Relaxed surfaces of DyMn6Sn6 (P6/mmm)

Miller indices refer to the conventional cell with roughly a = 5.7 Å, c = 9.2 Å. A slab's termination, or an adsorbate's site, needn't be the most stable one. Unless it was free, the lattice is the bulk crystal's, which may come from another functional.

A (0001) slab (2 Dy, 12 Mn and 12 Sn atoms), relaxed in RPBE with the first 12 atoms held:
26
Lattice="5.5811 0 0 0 9.6564 0 0 0 22.9975" pbc="T T F"
Sn 2.791 1.681 6.282
Sn 0 3.31 6.32
Sn 0 6.509 6.282
Sn 2.791 8.138 6.32
Sn 0 0.026 7.909
Sn 2.791 4.854 7.909
Mn 1.39 2.48 8.737
Mn 4.191 2.48 8.737
Mn 1.4 7.309 8.737
Mn 4.181 7.309 8.737
Mn 2.791 0.077 8.751
Mn 0 4.905 8.751
Dy 0 0.086 11.042
Sn 2.791 1.705 11.042
Sn 0 3.291 10.998
Dy 2.791 4.914 11.042
Sn 0 6.533 11.042
Sn 2.791 8.12 10.998
Mn 2.791 0.068 13.368
Mn 1.418 2.536 13.376
Mn 4.163 2.536 13.376
Mn 0 4.896 13.368
Mn 1.373 7.365 13.376
Mn 4.208 7.365 13.376
Sn 0 0.152 14.239
Sn 2.791 4.98 14.239

A (0001) slab (2 Dy, 12 Mn and 12 Sn atoms), relaxed in RPBE with the first 14 atoms held:
26
Lattice="5.5811 0 0 0 9.6564 0 0 0 22.9975" pbc="T T F"
Sn 0 0.164 6.296
Sn 2.791 4.992 6.296
Mn 1.419 2.547 7.142
Mn 4.162 2.547 7.142
Mn 1.372 7.375 7.142
Mn 4.209 7.375 7.142
Mn 2.791 0.08 7.157
Mn 0 4.908 7.157
Dy 0 0.101 9.498
Sn 2.791 1.731 9.48
Sn 0 3.299 9.516
Dy 2.791 4.929 9.498
Sn 0 6.559 9.48
Sn 2.791 8.127 9.516
Mn 2.791 0.114 11.783
Mn 1.399 2.486 11.791
Mn 4.182 2.486 11.791
Mn 0 4.942 11.783
Mn 1.392 7.314 11.791
Mn 4.189 7.314 11.791
Sn 0 0.039 12.592
Sn 2.791 4.867 12.592
Sn 0 3.337 14.199
Sn 2.791 8.165 14.199
Sn 2.791 1.71 14.258
Sn 0 6.539 14.258

A (0001) slab with H added as an adsorbate (4 Dy, 1 H, 24 Mn and 24 Sn atoms, net moment 0.4 μB), relaxed in RPBE with the first 24 atoms held:
53
Lattice="5.5811 9.6564 0 -5.5811 9.6564 0 0 0 22.9975" pbc="T T F"
Sn 0 3.31 6.32
Sn 0 6.509 6.282
Sn -2.791 8.138 6.32
Sn 2.791 8.138 6.32
Sn -2.791 11.338 6.282
Sn 2.791 11.338 6.282
Sn 0 12.966 6.32
Sn 0 16.166 6.282
Sn 0 0.026 7.909
Sn -2.791 4.854 7.909
Sn 2.791 4.854 7.909
Sn 0 9.683 7.909
Mn -1.39 2.48 8.737
Mn 1.39 2.48 8.737
Mn -4.181 7.309 8.737
Mn -1.4 7.309 8.737
Mn 1.4 7.309 8.737
Mn 4.181 7.309 8.737
Mn -1.39 12.137 8.737
Mn 1.39 12.137 8.737
Mn 0 4.905 8.751
Mn -2.791 9.733 8.751
Mn 2.791 9.733 8.751
Mn 0 14.562 8.751
Dy -0.003 0.081 11.033
Sn 0.004 3.286 11.002
Dy -2.791 4.913 11.042
Dy 2.791 4.908 11.039
Sn -0.001 6.528 11.043
Sn -2.791 8.125 11.009
Sn 2.791 8.114 10.994
Dy 0.003 9.737 11.033
Sn -2.79 11.352 11.009
Sn 2.791 11.362 11.047
Sn -0.004 12.942 11.002
Sn 0.001 16.184 11.043
Mn 1.416 2.543 13.331
Mn -1.416 12.199 13.331
Mn -1.408 2.532 13.38
Mn 0.009 4.888 13.365
Mn -4.204 7.367 13.366
Mn -1.378 7.367 13.366
Mn 1.37 7.366 13.375
Mn 4.211 7.366 13.375
Mn -2.791 9.732 13.369
Mn 2.79 9.715 13.356
Mn 1.408 12.188 13.38
Mn -0.009 14.545 13.365
Sn -0.011 0.151 14.222
Sn -2.791 4.984 14.234
Sn 2.79 4.995 14.231
Sn 0.01 9.807 14.222
H -2.792 11.378 14.197

A (0001) slab with N added as an adsorbate (4 Dy, 24 Mn, 1 N and 24 Sn atoms, net moment 0.8 μB), relaxed in RPBE with the first 24 atoms held:
53
Lattice="5.5811 9.6564 0 -5.5811 9.6564 0 0 0 22.9975" pbc="T T F"
Sn 0 3.31 6.32
Sn 0 6.509 6.282
Sn -2.791 8.138 6.32
Sn 2.791 8.138 6.32
Sn -2.791 11.338 6.282
Sn 2.791 11.338 6.282
Sn 0 12.966 6.32
Sn 0 16.166 6.282
Sn 0 0.026 7.909
Sn -2.791 4.854 7.909
Sn 2.791 4.854 7.909
Sn 0 9.683 7.909
Mn -1.39 2.48 8.737
Mn 1.39 2.48 8.737
Mn -4.181 7.309 8.737
Mn -1.4 7.309 8.737
Mn 1.4 7.309 8.737
Mn 4.181 7.309 8.737
Mn -1.39 12.137 8.737
Mn 1.39 12.137 8.737
Mn 0 4.905 8.751
Mn -2.791 9.733 8.751
Mn 2.791 9.733 8.751
Mn 0 14.562 8.751
Dy 0 0.075 11.041
Sn 0 3.284 10.958
Sn 0 6.535 11.049
Sn -2.788 8.116 10.995
Sn 2.788 8.116 10.995
Dy 0 9.744 11.043
Sn 0 12.94 11.008
Sn 0 16.176 11.022
Dy -2.783 4.909 11.052
Dy 2.783 4.909 11.052
Sn -2.797 11.367 11.055
Sn 2.796 11.367 11.055
Mn -1.333 2.492 13.34
Mn 1.333 2.492 13.34
Mn 0 4.894 13.301
Mn -4.215 7.361 13.337
Mn 4.215 7.361 13.338
Mn 0 14.548 13.337
Mn -1.382 7.358 13.384
Mn 1.382 7.358 13.384
Mn -2.803 9.722 13.367
Mn 2.804 9.722 13.367
Mn -1.449 12.198 13.416
Mn 1.449 12.198 13.416
Sn 0 0.051 14.223
Sn -2.839 5.005 14.241
Sn 2.84 5.005 14.24
Sn 0 9.8 14.239
N 0 3.325 14.275

A (0001) slab (4 Dy, 24 Mn and 24 Sn atoms), relaxed in RPBE with the first 24 atoms held:
52
Lattice="5.5811 9.6564 0 -5.5811 9.6564 0 0 0 22.9975" pbc="T T F"
Sn 0 3.31 6.32
Sn 0 6.509 6.282
Sn -2.791 8.138 6.32
Sn 2.791 8.138 6.32
Sn -2.791 11.338 6.282
Sn 2.791 11.338 6.282
Sn 0 12.966 6.32
Sn 0 16.166 6.282
Sn 0 0.026 7.909
Sn -2.791 4.854 7.909
Sn 2.791 4.854 7.909
Sn 0 9.683 7.909
Mn -1.39 2.48 8.737
Mn 1.39 2.48 8.737
Mn -4.181 7.309 8.737
Mn -1.4 7.309 8.737
Mn 1.4 7.309 8.737
Mn 4.181 7.309 8.737
Mn -1.39 12.137 8.737
Mn 1.39 12.137 8.737
Mn 0 4.905 8.751
Mn -2.791 9.733 8.751
Mn 2.791 9.733 8.751
Mn 0 14.562 8.751
Dy 0 0.082 11.04
Sn 0 3.29 10.997
Dy -2.791 4.908 11.04
Dy 2.791 4.908 11.04
Sn 0 6.528 11.037
Sn -2.791 8.116 10.997
Sn 2.791 8.116 10.997
Dy 0 9.736 11.04
Sn -2.79 11.355 11.038
Sn 2.79 11.355 11.038
Sn 0 12.944 10.997
Sn 0 16.183 11.04
Mn -1.416 2.532 13.369
Mn 1.416 2.532 13.369
Mn 0 4.894 13.367
Mn -4.207 7.362 13.371
Mn -1.375 7.356 13.371
Mn 1.375 7.356 13.371
Mn 4.207 7.362 13.371
Mn -2.79 9.721 13.365
Mn 2.79 9.721 13.365
Mn -1.417 12.184 13.373
Mn 1.417 12.184 13.373
Mn 0 14.549 13.366
Sn 0 0.146 14.239
Sn -2.791 4.971 14.237
Sn 2.791 4.971 14.237
Sn 0 9.794 14.237
